Relaxed surfaces of CsZr8Sc4N15 (C2/m)

Miller indices refer to the conventional cell with roughly a = 5.6 Å, b = 9.7 Å, c = 15.1 Å, beta = 97.1°. A slab's termination, or an adsorbate's site, needn't be the most stable one. Unless it was free, the lattice is the bulk crystal's, which may come from another functional.

A (001) slab (1 Cs, 15 N, 4 Sc and 8 Zr atoms), relaxed in r2SCAN with the first 9 atoms held:
28
Lattice="5.6621 0 0 -2.8311 4.9053 0 0 0 29.0009" pbc="T T F"
N 0 0 13.123
N 2.831 1.604 13.123
N 0 3.301 13.123
Zr 3.777 0 14.475
Sc 0.945 1.636 14.458
Sc -1.886 3.27 14.458
N 1.912 0 15.625
N 4.711 1.618 15.624
N 1.88 3.288 15.624
N 1.883 0 8.223
N 4.716 1.636 8.234
N 1.885 3.27 8.234
Zr 5.657 0 8.967
Zr 2.828 1.634 8.967
Zr -0.003 3.272 8.967
N 3.753 0 10.638
N 0.951 1.619 10.645
N -1.88 3.286 10.645
Zr 1.884 0 11.714
Sc -0.945 1.636 11.741
Sc 1.887 3.269 11.741
Zr 5.655 0 17.181
Zr 2.843 1.646 17.179
Zr 0.012 3.259 17.179
N 3.754 0 18.074
N 0.96 1.614 18.062
N -1.871 3.291 18.062
Cs 1.902 0 20.413
